Relaxed structures: F-43m ZnSe(110) on P42/mnm ZnF2(100)

2 cells of ZnSe(110) on 3 of ZnF2(100), with [001] along [01-1]; the film is strained by +1.6% and −3.9% in the plane and +0.8% along its normal. The learned potential PET-MAD placed the film on the substrate, for up to three pairs of terminations. DFT then relaxed up to 6 Å on each side of the interface, with the rest of the substrate held and the rest of the film rigid, and the same atoms of each slab alone.

The interface (48 F, 20 Se and 44 Zn atoms), relaxed in r2SCAN+rVV10:
112
Lattice="3.132 4.683 0 -6.264 4.683 0 0 0 51.2" pbc="T T F"
F -0.003 1.724 6.522
F -3.135 6.407 6.522
F -0.003 6.407 6.522
Zn -1.568 2.306 7.495
Zn -4.7 6.989 7.495
Zn -1.568 6.989 7.495
F -3.133 3.37 8.372
F -0.001 3.37 8.372
F -3.133 8.053 8.372
F -4.697 5.656 8.986
F -1.565 5.656 8.986
F 1.568 5.656 8.986
Zn 0.001 0.006 9.87
Zn -3.131 4.689 9.87
Zn 0.001 4.689 9.87
F -4.696 3.748 10.774
F -1.564 3.747 10.774
F 1.568 3.747 10.774
F 0 1.41 11.308
F -3.132 6.093 11.308
F 0 6.093 11.308
Zn -1.566 2.341 12.215
Zn 1.566 2.341 12.215
Zn -1.566 7.024 12.215
F -3.132 3.265 13.138
F 0 3.265 13.138
F -3.132 7.948 13.138
F -4.698 5.606 13.633
F -1.566 5.606 13.633
F 1.566 5.606 13.633
Zn 0 0 14.556
Zn -3.132 4.683 14.556
Zn 0 4.683 14.556
F -4.698 3.76 15.48
F -1.566 3.759 15.48
F 1.566 3.759 15.48
F 0 1.418 15.975
F -3.132 6.101 15.975
F 0 6.101 15.975
Zn -1.566 2.341 16.898
Zn 1.566 2.341 16.898
Zn -1.566 7.024 16.898
F -3.132 3.265 17.821
F 0 3.265 17.821
F -3.132 7.948 17.821
F -4.698 5.606 18.316
F -1.566 5.606 18.316
F 1.566 5.606 18.316
Zn 0 0 19.239
Zn -3.132 4.683 19.239
Zn 0 4.683 19.239
F 1.552 3.753 20.119
F -4.684 3.733 20.165
F -1.559 3.761 20.159
F -0.004 1.435 20.656
F -3.116 6.048 20.676
F -0.014 6.076 20.709
Zn 1.562 2.338 21.515
Zn -1.572 2.42 21.584
Zn -1.563 6.937 21.656
F -3.135 7.989 22.292
F 0.029 3.319 22.537
F -3.147 3.216 22.585
F 1.648 5.66 22.91
F -1.688 5.412 23.099
F -4.652 5.766 23.068
Zn -6.176 4.703 23.683
Zn 0.096 4.75 23.903
Zn -3.272 4.574 24.112
F -1.766 8.271 24.582
F 1.817 4.059 24.821
F -0.05 6.165 25.159
Se -0.625 3.088 26.216
Se -3.368 5.646 26.313
Zn 1.742 3.079 26.572
Zn -0.994 5.446 26.711
Zn -4.233 4.399 28.233
Se 2.742 4.408 28.331
Zn -1.113 2.065 28.37
Se -0.367 6.79 28.545
Se -3.558 5.562 30.339
Se -0.349 3.233 30.382
Zn 2.071 3.238 30.379
Zn -1.157 5.529 30.458
Zn -1.101 2.069 32.398
Zn -4.233 4.411 32.398
Se 2.753 4.415 32.399
Se -0.379 6.757 32.399
Se -0.379 3.244 34.411
Zn 2.031 3.24 34.411
Se -3.511 5.586 34.411
Zn -1.101 5.582 34.411
Zn -1.101 2.069 36.423
Zn -4.233 4.411 36.423
Se 2.753 4.415 36.423
Se -0.379 6.757 36.423
Se -0.379 3.244 38.436
Zn 2.031 3.24 38.436
Se -3.511 5.586 38.436
Zn -1.101 5.582 38.436
Zn -1.106 2.057 40.417
Zn -4.238 4.398 40.417
Se 2.744 4.399 40.466
Se -0.388 6.74 40.466
Se -0.378 3.25 42.425
Se -3.51 5.591 42.425
Zn 2.034 3.258 42.543
Zn -1.098 5.599 42.543
Zn -1.314 1.71 43.981
Zn -4.446 4.052 43.981
Se 2.696 4.3 44.633
Se -0.436 6.641 44.633

The strained slab of F-43m ZnSe(110) alone (20 Se and 20 Zn atoms), relaxed in r2SCAN+rVV10:
40
Lattice="3.132 4.683 0 -6.264 4.683 0 0 0 32" pbc="T T F"
Se -0.438 3.087 6.783
Se -3.57 5.429 6.784
Zn 1.815 2.841 7.435
Zn -1.317 5.181 7.435
Zn -1.095 2.047 8.877
Zn -4.227 4.388 8.877
Se 2.757 4.38 8.991
Se -0.375 6.72 8.991
Se -0.38 3.187 10.951
Zn 2.035 3.187 11
Se -3.512 5.529 10.952
Zn -1.098 5.528 11
Zn -1.091 2.03 12.982
Zn -4.223 4.372 12.982
Se 2.764 4.376 12.982
Se -0.368 6.718 12.982
Se -0.368 3.205 14.994
Zn 2.042 3.201 14.994
Se -3.501 5.547 14.994
Zn -1.091 5.543 14.994
Zn -1.091 2.03 17.007
Zn -4.223 4.372 17.007
Se 2.764 4.376 17.007
Se -0.368 6.718 17.007
Se -0.368 3.205 19.019
Zn 2.042 3.201 19.019
Se -3.501 5.547 19.019
Zn -1.091 5.543 19.019
Zn -1.096 2.018 21.001
Zn -4.228 4.359 21.001
Se 2.755 4.36 21.05
Se -0.377 6.701 21.05
Se -0.368 3.211 23.009
Se -3.5 5.552 23.009
Zn 2.044 3.219 23.127
Zn -1.088 5.56 23.127
Zn -1.303 1.671 24.564
Zn -4.435 4.013 24.564
Se 2.707 4.261 25.217
Se -0.425 6.602 25.217
